Relaxed structures from a DFT study of these cases:
- RuO4 adsorbed on a full inhibitor layer of butyltrihydroxysilane (bound by Si(nBu)(OH)3 + H* → SiC4H11O2* + H2O; 2.8 per nm²) on amorphous SiO2 with 4.1 OH per nm²
- the reaction [C4H10O2Si]H* + RuO4 → [C4H10O2Si]ORuO2(OH)* at a full inhibitor layer of butyltrihydroxysilane (bound by Si(nBu)(OH)3 + H* → SiC4H11O2* + H2O; 2.8 per nm²) on amorphous SiO2 with 4.1 OH per nm²
- the reaction O-H* + RuO4 → O-RuO3(OH)* at a full inhibitor layer of butyltrihydroxysilane (bound by Si(nBu)(OH)3 + H* → SiC4H11O2* + H2O; 2.8 per nm²) on amorphous SiO2 with 4.1 OH per nm²
- RuO4 adsorbed on a full inhibitor layer of butyltrihydroxysilane (bound by Si(nBu)(OH)3 + H* → SiC4H11O2* + H2O; 2.8 per nm²), less one molecule per cell, on amorphous SiO2 with 4.1 OH per nm²
- the reaction [C4H10O2Si]H* + RuO4 → [C4H10O2Si]ORuO2(OH)* at a full inhibitor layer of butyltrihydroxysilane (bound by Si(nBu)(OH)3 + H* → SiC4H11O2* + H2O; 2.8 per nm²), less one molecule per cell, on amorphous SiO2 with 4.1 OH per nm²
- the reaction O-H* + RuO4 → O-RuO3(OH)* at a full inhibitor layer of butyltrihydroxysilane (bound by Si(nBu)(OH)3 + H* → SiC4H11O2* + H2O; 2.8 per nm²), less one molecule per cell, on amorphous SiO2 with 4.1 OH per nm²

They can include metastable forms and reference structures, such as a clean host or a free molecule. Learned potentials proposed many of the starting structures, and made any amorphous part.

A slab (C16H52O72RuSi33), relaxed in r2SCAN+rVV10 with the first 34 atoms held:
174
Lattice="12.0481 0 0 -0.1842 12.0409 0 0 0 30" pbc="T T F"
H 6.495 8.504 6
H 1.397 2.37 6.221
H 5.891 4.253 6.189
H 11.44 11.547 6.236
O 0.269 11.591 6.618
O 0.771 2.226 6.933
O 8.161 3.645 7.092
H 10.633 4.226 7.212
Si 6.606 3.958 7.436
Si 6.571 8.685 7.449
Si 0.771 0.764 7.654
O 7.192 10.182 7.744
H 2.94 4.14 7.884
Si 9.444 3.98 8.027
O 5.941 2.668 8.148
O 7.549 7.546 8.092
O 5.076 8.57 8.086
O 2.237 0.405 8.21
O 6.488 5.182 8.481
O 9.145 0.083 8.704
O 11.695 0.874 8.784
O 9.067 5.368 8.81
O 3.884 10.753 8.875
O 9.703 2.679 8.951
Si 7.654 6.183 8.968
Si 7.948 10.878 9.001
Si 3.326 0.06 9.346
Si 10.2 1.178 9.301
Si 4.285 9.267 9.312
O 8.806 9.659 9.647
O 2.968 8.441 9.835
O 6.863 11.426 10.101
O 5.329 9.28 10.562
O 2.308 11.819 10.685
Si 3.008 4.301 9.34
O 2.97 5.892 9.498
O 4.467 1.17 9.666
Si 5.366 2.52 9.673
O 4.387 3.756 9.983
O 1.812 3.587 10.181
O 7.318 6.469 10.515
Si 2.846 7.035 10.605
O 6.525 2.625 10.829
O 10.323 1.079 10.9
Si 9.228 9.478 11.201
O 1.416 6.826 11.35
O 10.721 10.014 11.409
O 11.733 3.235 11.565
O 4.146 7.036 11.584
Si 1.298 3.327 11.696
O 9.045 7.97 11.721
Si 7.111 11.459 11.706
O 9.043 3.157 11.849
Si 10.459 2.32 11.931
Si 7.682 7.109 11.946
Si 4.98 8.402 11.93
Si 7.591 2.406 12.036
Si 2.025 0.311 12.131
O 7.943 0.84 12.051
O 8.219 10.364 12.1
O 1.999 1.951 12.268
O 0.314 11.9 12.307
O 6.448 8.023 12.487
O 1.643 4.594 12.676
Si 11.489 10.607 12.698
O 5.878 11.251 12.727
Si 1.121 6.142 12.799
O 3.95 9.263 12.839
O 8.002 5.971 13.024
O 0.451 9.419 13.118
O 2.747 11.646 13.279
O 10.71 1.783 13.417
O 11.644 6.183 13.371
O 7.15 2.717 13.567
O 1.884 7.17 13.829
O 10.412 11.167 13.79
H 9.166 3.857 13.856
Si 3.363 10.284 13.951
Si 1.128 8.556 14.321
H 7.98 10.219 14.424
Si 5.969 11.213 14.382
Si 10.339 0.601 14.463
O 4.834 6.609 14.519
H 1.711 2.076 14.583
Si 8.441 5.814 14.575
H 3.874 6.71 14.552
O 9.195 4.363 14.677
O 8.792 0.873 14.837
O 6.237 0.68 14.92
Si 7.421 1.767 14.894
Si 11.237 6.657 14.911
O 2.265 9.543 14.896
O 7.139 10.224 14.895
O 4.563 10.669 14.939
O 9.636 6.844 14.987
O 11.903 8.124 15.216
O 1.236 2.46 15.327
O 7.19 5.998 15.542
O 11.289 0.721 15.742
Si 5.617 6.297 15.921
H 1.946 3.851 16.02
O 11.889 5.646 15.986
O 7.359 2.638 16.216
H 9.652 3.944 16.344
H 2.079 11.844 16.308
O 9.753 10.148 16.394
Si 0.501 1.486 16.453
O 2.279 4.668 16.45
H 4.136 4.754 16.62
O 5.102 4.899 16.608
H 6.184 8.505 16.706
O 1.945 7.148 16.844
Si 1.152 5.712 17.006
H 4.509 8.151 17.02
C 1.701 0.263 17.129
C 5.518 7.727 17.093
O 9.591 3.602 17.253
H 0.203 10.608 17.398
H 11.124 2.876 17.526
H 1.79 7.808 17.526
O 8.726 7.874 17.548
O -0.035 2.463 17.617
Si 8.098 3 17.634
H 2.44 0.83 17.71
Ru 9.032 9.51 17.778
H 6.352 4.341 17.867
H 2.53 9.83 17.856
C 0.892 11.213 18.003
H 9.075 0.851 18.081
O 7.59 10.318 18.098
H 10.487 5.562 18.342
O 7.144 4.08 18.375
H 6.687 6.704 18.624
C 5.838 7.394 18.56
C 1.932 10.301 18.647
C 8.461 1.531 18.688
C 0.558 5.475 18.741
H 11.174 7.119 18.747
H 4.277 5.922 18.76
H 0.283 11.67 18.792
H 7.543 0.986 18.929
H 0.559 4.404 18.964
C 11.207 6.051 19.003
H 0.581 8.634 19.015
H 6.146 8.304 19.087
O 10.085 9.687 19.083
H 2.636 10.911 19.223
C 4.656 6.788 19.31
H 3.84 7.521 19.325
H 1.293 5.93 19.419
C 1.3 9.256 19.557
H 10.093 2.513 19.725
C 9.223 1.893 19.97
H 8.625 5.812 20
H 2.044 8.601 20.014
H 10.349 0.073 20.078
C 10.745 5.881 20.445
H 9.221 7.423 20.418
H 0.737 9.732 20.362
H 8.583 2.505 20.616
C 9.707 0.668 20.738
H 10.824 4.822 20.715
H 5.803 5.614 20.715
C 5.019 6.374 20.729
C 9.313 6.357 20.651
H 8.85 0.031 20.983
H 11.426 6.42 21.113
H 4.16 5.96 21.261
H 5.391 7.225 21.305
H 8.985 6.218 21.683
H 11.343 1.648 21.765
C 10.47 1.033 22.003
H 10.821 0.146 22.532
H 9.841 1.605 22.689

A slab (C16H52O72RuSi33), relaxed in r2SCAN+rVV10 with the first 34 atoms held:
174
Lattice="12.0481 0 0 -0.1842 12.0409 0 0 0 30" pbc="T T F"
H 6.495 8.504 6
H 1.397 2.37 6.221
H 5.891 4.253 6.189
H 11.44 11.547 6.236
O 0.269 11.591 6.618
O 0.771 2.226 6.933
O 8.161 3.645 7.092
H 10.633 4.226 7.212
Si 6.606 3.958 7.436
Si 6.571 8.685 7.449
Si 0.771 0.764 7.654
O 7.192 10.182 7.744
H 2.94 4.14 7.884
Si 9.444 3.98 8.027
O 5.941 2.668 8.148
O 7.549 7.546 8.092
O 5.076 8.57 8.086
O 2.237 0.405 8.21
O 6.488 5.182 8.481
O 9.145 0.083 8.704
O 11.695 0.874 8.784
O 9.067 5.368 8.81
O 3.884 10.753 8.875
O 9.703 2.679 8.951
Si 7.654 6.183 8.968
Si 7.948 10.878 9.001
Si 3.326 0.06 9.346
Si 10.2 1.178 9.301
Si 4.285 9.267 9.312
O 8.806 9.659 9.647
O 2.968 8.441 9.835
O 6.863 11.426 10.101
O 5.329 9.28 10.562
O 2.308 11.819 10.685
Si 3.018 4.304 9.339
O 2.993 5.895 9.514
O 4.47 1.168 9.664
Si 5.371 2.517 9.677
O 4.393 3.755 9.984
O 1.815 3.592 10.167
O 7.304 6.472 10.512
Si 2.825 7.04 10.613
O 6.526 2.622 10.837
O 10.321 1.07 10.897
Si 9.202 9.477 11.209
O 1.39 6.827 11.336
O 10.694 10.01 11.422
O 11.727 3.244 11.525
O 4.111 7.056 11.629
Si 1.29 3.336 11.678
O 9.013 7.971 11.732
Si 7.102 11.48 11.707
O 9.051 3.162 11.827
Si 10.463 2.323 11.908
Si 4.975 8.424 11.932
Si 7.599 2.418 12.045
Si 7.675 7.078 11.957
Si 1.999 0.316 12.122
O 7.955 0.849 12.056
O 8.181 10.356 12.103
O 1.98 1.956 12.253
O 0.287 11.904 12.28
O 6.409 7.956 12.52
O 1.63 4.603 12.657
Si 11.472 10.613 12.699
O 5.854 11.302 12.715
Si 1.094 6.146 12.794
O 3.978 9.281 12.871
O 8.038 5.924 13
O 0.443 9.434 13.115
O 2.707 11.643 13.271
O 10.729 1.796 13.393
O 11.616 6.178 13.359
H 4.511 5.995 13.489
O 7.188 2.74 13.579
H 9.337 3.789 13.805
O 1.859 7.177 13.81
O 10.399 11.171 13.799
Si 3.343 10.304 13.963
O 4.999 5.389 14.052
Si 1.11 8.555 14.313
H 7.935 10.216 14.407
Si 5.95 11.27 14.373
Si 10.374 0.624 14.455
H 1.728 2.284 14.504
Si 8.488 5.695 14.542
O 9.327 4.292 14.626
O 6.271 0.723 14.927
O 8.84 0.917 14.859
Si 7.462 1.803 14.917
Si 11.214 6.643 14.906
O 2.252 9.538 14.894
O 7.096 10.253 14.876
O 4.53 10.76 14.933
O 9.607 6.791 15.001
O 1.194 2.617 15.233
O 11.875 8.118 15.195
H 5.532 8.304 15.288
O 7.216 5.724 15.5
Si 5.57 5.866 15.507
O 11.397 0.715 15.682
O 11.868 5.628 15.968
C 5.138 7.584 16.012
H 4.046 7.69 16.022
H 2.185 12.027 15.968
H 1.93 3.949 16.105
O 7.385 2.662 16.246
Si 0.591 1.553 16.357
H 9.733 3.875 16.4
O 2.228 4.71 16.645
O 5.094 4.79 16.647
H 4.127 4.721 16.762
C 1.961 0.435 16.88
O 1.779 7.192 17.021
Si 1.033 5.729 17.1
H 2.763 1.082 17.256
O 9.636 3.521 17.3
H 5.625 10.044 17.275
H 6.797 7.847 17.381
C 5.702 7.897 17.407
H 11.16 2.808 17.526
H 1.383 7.899 17.541
H 0.736 10.676 17.463
H 7.965 11.948 17.54
H 9.731 0.653 17.582
O 0.026 2.446 17.571
Si 8.089 3.06 17.677
H 10.548 10.451 17.846
H 6.406 4.494 17.853
H 4.184 9.315 17.948
C 1.462 11.373 17.897
C 5.281 9.256 17.952
H 9.007 9.609 17.996
H 10.288 5.938 18.134
H 5.381 7.124 18.115
H 2.376 10.792 18.075
C 8.878 0.379 18.212
O 7.226 4.26 18.328
C 9.767 10.163 18.556
C 8.265 1.636 18.838
C 0.251 5.45 18.752
H 11.143 7.296 18.84
H 0.074 4.378 18.872
C 10.98 6.214 18.936
H 0.162 0.362 19.073
C 9.174 11.393 19.229
C 0.932 11.893 19.232
H 7.297 1.41 19.296
H 10.214 9.479 19.279
H 2.183 1.739 19.402
O 1.101 8.64 19.415
H 6.917 9.436 19.353
C 5.827 9.502 19.351
H 0.965 5.712 19.543
H 8.283 6.348 19.628
H 8.904 1.988 19.66
H 5.548 10.486 19.734
C 2.077 0.797 19.942
O 3.384 7.193 19.938
H 0.714 11.035 19.876
H 8.346 11.106 19.885
H 9.925 11.862 19.874
H 3.069 0.346 20.042
H 5.463 8.747 20.055
C 10.305 5.928 20.273
H 10.154 4.846 20.359
C 8.97 6.646 20.422
H 9.098 7.73 20.372
Ru 2.258 8.259 20.587
H 1.721 1.038 20.945
H 10.982 6.208 21.09
O 3.037 9.671 21.063
H 8.496 6.412 21.377
O 1.506 7.554 21.915

A slab (C16H52O72RuSi33), relaxed in r2SCAN+rVV10 with the first 34 atoms held:
174
Lattice="12.0481 0 0 -0.1842 12.0409 0 0 0 30" pbc="T T F"
H 6.495 8.504 6
H 1.397 2.37 6.221
H 5.891 4.253 6.189
H 11.44 11.547 6.236
O 0.269 11.591 6.618
O 0.771 2.226 6.933
O 8.161 3.645 7.092
H 10.633 4.226 7.212
Si 6.606 3.958 7.436
Si 6.571 8.685 7.449
Si 0.771 0.764 7.654
O 7.192 10.182 7.744
H 2.94 4.14 7.884
Si 9.444 3.98 8.027
O 5.941 2.668 8.148
O 7.549 7.546 8.092
O 5.076 8.57 8.086
O 2.237 0.405 8.21
O 6.488 5.182 8.481
O 9.145 0.083 8.704
O 11.695 0.874 8.784
O 9.067 5.368 8.81
O 3.884 10.753 8.875
O 9.703 2.679 8.951
Si 7.654 6.183 8.968
Si 7.948 10.878 9.001
Si 3.326 0.06 9.346
Si 10.2 1.178 9.301
Si 4.285 9.267 9.312
O 8.806 9.659 9.647
O 2.968 8.441 9.835
O 6.863 11.426 10.101
O 5.329 9.28 10.562
O 2.308 11.819 10.685
Si 3.006 4.306 9.336
O 2.994 5.898 9.486
O 4.47 1.167 9.665
Si 5.362 2.52 9.669
O 4.377 3.749 9.985
O 1.796 3.612 10.169
O 7.326 6.465 10.519
Si 2.849 7.033 10.598
O 6.529 2.64 10.813
O 10.327 1.084 10.902
Si 9.221 9.485 11.204
O 1.411 6.814 11.326
O 10.713 10.025 11.411
O 11.736 3.24 11.573
O 4.139 7.04 11.591
Si 1.304 3.329 11.69
O 9.044 7.977 11.724
Si 7.109 11.47 11.707
O 9.048 3.166 11.849
Si 10.462 2.326 11.933
Si 4.982 8.402 11.93
O 7.944 0.855 12.033
Si 7.591 2.421 12.02
Si 7.688 7.107 11.952
Si 2.018 0.321 12.124
O 8.21 10.371 12.101
O 2.012 1.953 12.226
O 0.311 11.901 12.305
O 6.446 8.011 12.49
O 1.658 4.593 12.67
Si 11.476 10.619 12.701
O 5.875 11.283 12.735
Si 1.132 6.136 12.78
O 3.96 9.277 12.838
O 8.026 5.977 13.034
O 0.413 9.418 13.145
O 2.73 11.655 13.286
O 10.703 1.8 13.429
O 11.659 6.173 13.367
O 7.123 2.74 13.541
H 9.216 3.846 13.836
O 1.897 7.177 13.793
O 10.404 11.191 13.789
Si 3.357 10.29 13.944
Si 1.13 8.542 14.311
Si 5.945 11.256 14.391
Si 10.294 0.618 14.458
Si 8.473 5.787 14.578
O 4.854 6.613 14.576
H 3.895 6.707 14.63
H 7.991 10.327 14.613
O 9.223 4.334 14.668
O 8.73 0.864 14.777
O 6.185 0.731 14.924
Si 7.39 1.798 14.871
Si 11.274 6.613 14.92
O 2.266 9.531 14.885
O 7.089 10.265 14.942
O 4.54 10.699 14.941
H 2.089 1.535 15.041
O 9.674 6.805 15.015
O -0.097 8.072 15.252
O 1.421 2.04 15.513
O 7.225 5.957 15.551
O 11.144 0.734 15.803
O 11.937 5.575 15.964
Si 5.669 6.303 15.96
H 1.991 3.628 16.052
O 7.379 2.677 16.19
O 9.656 9.926 16.173
H 9.722 3.919 16.4
O 2.311 4.5 16.358
Si 0.435 1.246 16.59
H 4.175 4.73 16.612
H 1.065 11.011 16.583
O 5.124 4.939 16.692
H 6.37 8.491 16.688
H 3.346 0.377 16.825
O 2.084 6.979 16.767
Si 1.232 5.577 16.944
C 5.685 7.749 17.114
H 4.699 8.228 17.089
O 9.629 3.557 17.297
C 1.126 11.831 17.31
H 1.952 7.66 17.431
H 3.197 10.022 17.463
H 11.158 2.771 17.593
Si 8.116 2.972 17.626
C 2.776 0.022 17.694
O -0.008 2.347 17.683
O 9.051 7.726 17.708
Ru 9.375 9.374 17.74
H 5.302 11.348 17.701
H 6.382 4.321 17.913
H 8.999 0.761 17.986
C 3.272 10.806 18.227
H 0.555 11.49 18.182
H 10.651 5.746 18.335
H 2.845 0.818 18.444
O 7.184 4.049 18.398
O 8.06 10.189 18.401
C 8.396 1.436 18.608
H 6.831 6.621 18.587
C 6.06 7.398 18.564
C 4.733 11.036 18.581
C 0.69 5.339 18.694
O 10.744 9.651 18.687
H 7.441 0.925 18.774
H 0.58 4.265 18.867
H 4.374 6.099 18.869
H 11.54 7.14 18.933
C 11.425 6.052 19.043
H 5.203 10.132 18.972
H 6.499 8.273 19.06
H 2.722 10.446 19.105
H 4.833 11.819 19.338
H 1.5 5.672 19.355
C 4.867 6.927 19.39
H 4.131 7.74 19.447
H 10.053 2.2 19.777
C 9.107 1.673 19.946
H 8.824 6.043 20.038
H 9.839 11.777 20.075
C 10.93 5.75 20.453
H 8.495 2.332 20.573
H 10.849 4.662 20.566
C 9.395 0.381 20.703
H 5.983 5.656 20.736
C 9.581 6.394 20.744
H 9.641 7.483 20.659
C 5.274 6.486 20.789
H 8.271 11.879 20.856
H 11.676 6.081 21.184
H 5.758 7.302 21.332
H 4.414 6.158 21.376
H 9.232 6.162 21.752
H 11.038 1.139 21.896
C 10.085 0.624 22.037
H 10.101 11.73 22.563
H 9.467 1.247 22.688

A slab (C16H52O68Si33), relaxed in r2SCAN+rVV10 with the first 34 atoms held:
169
Lattice="12.0481 0 0 -0.1842 12.0409 0 0 0 30" pbc="T T F"
H 6.495 8.504 6
H 1.397 2.37 6.221
H 5.891 4.253 6.189
H 11.44 11.547 6.236
O 0.269 11.591 6.618
O 0.771 2.226 6.933
O 8.161 3.645 7.092
H 10.633 4.226 7.212
Si 6.606 3.958 7.436
Si 6.571 8.685 7.449
Si 0.771 0.764 7.654
O 7.192 10.182 7.744
H 2.94 4.14 7.884
Si 9.444 3.98 8.027
O 5.941 2.668 8.148
O 7.549 7.546 8.092
O 5.076 8.57 8.086
O 2.237 0.405 8.21
O 6.488 5.182 8.481
O 9.145 0.083 8.704
O 11.695 0.874 8.784
O 9.067 5.368 8.81
O 3.884 10.753 8.875
O 9.703 2.679 8.951
Si 7.654 6.183 8.968
Si 7.948 10.878 9.001
Si 3.326 0.06 9.346
Si 10.2 1.178 9.301
Si 4.285 9.267 9.312
O 8.806 9.659 9.647
O 2.968 8.441 9.835
O 6.863 11.426 10.101
O 5.329 9.28 10.562
O 2.308 11.819 10.685
Si 3.011 4.301 9.339
O 2.971 5.891 9.498
O 4.467 1.17 9.666
Si 5.366 2.519 9.67
O 4.39 3.757 9.984
O 1.817 3.582 10.177
O 7.329 6.461 10.521
Si 2.844 7.035 10.605
O 6.535 2.625 10.812
O 10.324 1.078 10.9
Si 9.218 9.484 11.205
O 1.412 6.825 11.345
O 10.703 10.033 11.43
O 11.736 3.238 11.555
O 4.145 7.035 11.584
Si 1.301 3.327 11.693
O 9.043 7.976 11.726
Si 7.103 11.472 11.703
Si 10.466 2.321 11.926
O 9.05 3.159 11.852
Si 4.984 8.397 11.929
Si 7.592 2.414 12.026
Si 7.691 7.1 11.955
Si 2.02 0.307 12.131
O 7.949 0.847 12.051
O 8.195 10.36 12.104
O 1.993 1.948 12.268
O 0.309 11.898 12.32
O 6.448 8.005 12.492
O 1.648 4.594 12.671
Si 11.47 10.618 12.723
O 5.857 11.283 12.711
Si 1.125 6.142 12.798
O 3.965 9.262 12.847
O 8.037 5.974 13.039
O 0.423 9.424 13.146
O 2.745 11.641 13.274
O 10.729 1.788 13.412
O 11.653 6.174 13.385
O 7.118 2.743 13.539
H 9.241 3.846 13.809
O 1.889 7.178 13.818
O 10.392 11.183 13.818
Si 3.37 10.285 13.951
Si 1.13 8.553 14.328
H 7.909 10.159 14.251
Si 5.963 11.251 14.367
Si 10.321 0.631 14.471
H 1.671 2.058 14.536
Si 8.478 5.767 14.585
O 4.851 6.566 14.602
O 9.225 4.31 14.655
H 3.894 6.676 14.673
O 8.782 0.95 14.835
O 6.221 0.716 14.91
Si 7.394 1.816 14.88
Si 11.27 6.632 14.939
O 2.271 9.542 14.892
O 7.172 10.303 14.854
O 4.566 10.692 14.936
O 9.667 6.787 15.043
O -0.124 8.106 15.241
O 1.225 2.45 15.294
O 7.226 5.907 15.553
O 11.263 0.732 15.759
H 2.014 3.822 15.961
O 11.959 5.622 15.989
Si 5.698 6.344 15.985
O 7.296 2.704 16.192
H 2.048 11.838 16.246
Si 0.499 1.491 16.438
H 9.639 3.853 16.355
O 2.36 4.637 16.382
H 6.488 8.559 16.446
H 4.186 4.833 16.722
O 5.126 5.07 16.843
O 2.048 7.11 16.801
Si 1.248 5.679 16.974
C 5.825 7.884 16.997
H 4.848 8.385 17.012
C 1.709 0.264 17.088
O 9.567 3.51 17.263
H 0.178 10.649 17.433
H 11.138 2.862 17.539
H 1.912 7.767 17.489
H 2.478 0.827 17.632
O -0.005 2.482 17.603
Si 8.055 2.942 17.63
H 2.519 9.81 17.676
H 8.767 0.66 17.816
H 6.381 4.36 17.988
C 0.933 11.218 17.989
H 10.629 5.398 18.345
C 6.328 7.674 18.435
C 8.333 1.361 18.542
O 7.166 4.014 18.454
H 7.113 6.909 18.463
C 1.988 10.257 18.526
C 0.706 5.416 18.722
H 7.373 0.929 18.845
H 11.23 6.97 18.815
H 6.796 8.595 18.801
H 0.405 11.681 18.831
H 0.778 4.346 18.937
H 0.593 8.634 18.903
C 11.328 5.897 19.021
H 4.689 6.402 19.005
H 2.744 10.821 19.082
H 1.425 5.909 19.388
C 5.212 7.281 19.396
H 4.475 8.094 19.419
C 1.384 9.184 19.423
H 10.179 2.018 19.472
H 9.949 11.568 19.476
C 9.273 1.47 19.75
H 2.131 8.467 19.772
H 8.771 5.506 20.045
C 9.689 0.107 20.293
H 0.92 9.63 20.305
H 8.793 2.053 20.543
C 10.895 5.625 20.456
H 9.315 7.112 20.53
H 8.615 11.594 20.609
H 11.013 4.554 20.659
C 9.453 6.042 20.71
H 6.412 6.153 20.798
C 5.719 6.997 20.802
H 11.579 0.748 21.136
H 11.569 6.143 21.148
H 6.25 7.86 21.21
C 10.678 0.211 21.445
H 4.901 6.755 21.485
H 9.147 5.838 21.738
H 10.798 11.267 21.806
H 10.246 0.754 22.288

A slab (C16H52O72RuSi33), relaxed in r2SCAN+rVV10 with the first 34 atoms held:
174
Lattice="12.0481 0 0 -0.1842 12.0409 0 0 0 30" pbc="T T F"
H 6.495 8.504 6
H 1.397 2.37 6.221
H 5.891 4.253 6.189
H 11.44 11.547 6.236
O 0.269 11.591 6.618
O 0.771 2.226 6.933
O 8.161 3.645 7.092
H 10.633 4.226 7.212
Si 6.606 3.958 7.436
Si 6.571 8.685 7.449
Si 0.771 0.764 7.654
O 7.192 10.182 7.744
H 2.94 4.14 7.884
Si 9.444 3.98 8.027
O 5.941 2.668 8.148
O 7.549 7.546 8.092
O 5.076 8.57 8.086
O 2.237 0.405 8.21
O 6.488 5.182 8.481
O 9.145 0.083 8.704
O 11.695 0.874 8.784
O 9.067 5.368 8.81
O 3.884 10.753 8.875
O 9.703 2.679 8.951
Si 7.654 6.183 8.968
Si 7.948 10.878 9.001
Si 3.326 0.06 9.346
Si 10.2 1.178 9.301
Si 4.285 9.267 9.312
O 8.806 9.659 9.647
O 2.968 8.441 9.835
O 6.863 11.426 10.101
O 5.329 9.28 10.562
O 2.308 11.819 10.685
Si 3.021 4.299 9.336
O 2.987 5.891 9.497
O 4.465 1.169 9.663
Si 5.367 2.515 9.666
O 4.398 3.757 9.985
O 1.827 3.572 10.164
O 7.337 6.438 10.533
Si 2.839 7.034 10.6
O 6.547 2.612 10.789
O 10.333 1.082 10.898
Si 9.2 9.476 11.205
O 1.397 6.817 11.32
O 11.742 3.257 11.525
O 10.673 10.037 11.459
O 4.125 7.046 11.599
Si 1.308 3.322 11.678
O 9.037 7.964 11.711
Si 7.089 11.484 11.714
O 9.053 3.17 11.821
Si 10.473 2.34 11.904
Si 4.992 8.395 11.928
O 7.969 0.85 12.048
Si 7.6 2.417 12.005
Si 7.703 7.072 11.975
Si 1.998 0.3 12.124
O 8.147 10.332 12.09
O 1.983 1.94 12.26
O 0.292 11.886 12.299
O 6.441 7.968 12.504
O 1.673 4.591 12.649
Si 11.436 10.634 12.749
O 5.821 11.371 12.716
Si 1.123 6.129 12.773
O 4.015 9.257 12.893
O 8.082 5.979 13.081
O 0.36 9.43 13.214
O 2.707 11.613 13.265
O 10.736 1.838 13.397
O 11.658 6.129 13.372
O 7.099 2.78 13.497
H 9.27 3.808 13.705
O 1.886 7.173 13.785
O 10.377 11.255 13.821
H 8.374 9.406 13.861
Si 3.352 10.283 13.96
H 4.057 6.185 14.28
Si 1.11 8.524 14.338
O 4.971 5.896 14.373
Si 5.893 11.39 14.379
Si 10.316 0.702 14.472
O 9.189 4.167 14.597
Si 8.513 5.661 14.613
O 8.782 8.867 14.566
H 1.828 2.088 14.654
O 7.174 10.499 14.735
O 8.772 1.023 14.831
O 6.172 0.848 14.921
Si 7.392 1.906 14.866
O 2.269 9.505 14.893
O 4.513 10.785 14.946
Si 11.336 6.51 14.958
O 9.751 6.544 15.176
O -0.099 8.003 15.277
O 1.347 2.468 15.395
O 7.27 5.81 15.606
O 11.28 0.842 15.738
H 5.675 8.465 15.843
O 0.053 5.472 15.922
Si 5.664 6.04 15.85
O 7.321 2.787 16.185
Ru 8.246 9.711 16.195
H 1.999 11.744 16.232
H 2.109 3.78 16.266
H 4.159 7.794 16.342
H 9.731 3.763 16.364
Si 0.543 1.49 16.469
C 5.241 7.717 16.523
O 9.591 10.665 16.512
O 2.391 4.565 16.781
O 5.207 4.845 16.871
H 4.243 4.707 16.951
O 1.972 7.072 16.968
O 8.454 8.237 16.977
C 1.696 0.192 17.083
Si 1.195 5.627 17.111
O 7.032 10.432 17.142
O 9.633 3.456 17.281
H 1.654 7.782 17.532
H 0.142 10.601 17.461
H 8.713 0.59 17.55
H 2.5 0.723 17.609
H 11.199 2.819 17.612
Si 8.111 2.894 17.62
O 0.058 2.448 17.673
H 2.461 9.722 17.735
C 5.498 8.116 17.982
C 0.903 11.175 18.005
H 6.477 4.282 18.088
H 10.335 5.751 18.099
H 5.083 9.117 18.138
H 11.152 7.288 18.247
H 6.58 8.199 18.172
C 8.305 1.211 18.362
O 7.273 3.933 18.534
H 7.308 0.809 18.579
C 1.95 10.221 18.57
C 0.338 5.55 18.747
C 11.044 6.302 18.723
H 3.866 6.991 18.806
H 0.376 11.664 18.834
H 0.18 4.511 19.047
H 5.424 6.223 19.022
C 4.917 7.19 19.046
H 0.525 8.656 19.08
H 2.727 10.801 19.08
H 9.724 11.137 19.077
H 10.182 1.531 19.401
H 1.003 5.989 19.503
H 8.372 6.628 19.474
C 1.354 9.207 19.537
C 9.211 1.056 19.586
H 9.182 8.194 19.61
H 2.094 8.484 19.886
C 9.262 11.631 19.942
C 10.438 6.495 20.108
C 9.091 7.202 20.065
H 8.295 11.137 20.093
H 8.77 1.575 20.444
C 5.037 7.796 20.436
H 0.939 9.707 20.416
H 4.516 8.756 20.494
H 10.326 5.513 20.581
H 11.14 7.06 20.734
H 6.084 7.977 20.69
H 11.115 11.92 21.029
H 8.675 7.333 21.066
H 4.62 7.139 21.201
C 10.141 11.444 21.169
H 10.311 10.387 21.383
H 9.681 11.893 22.053
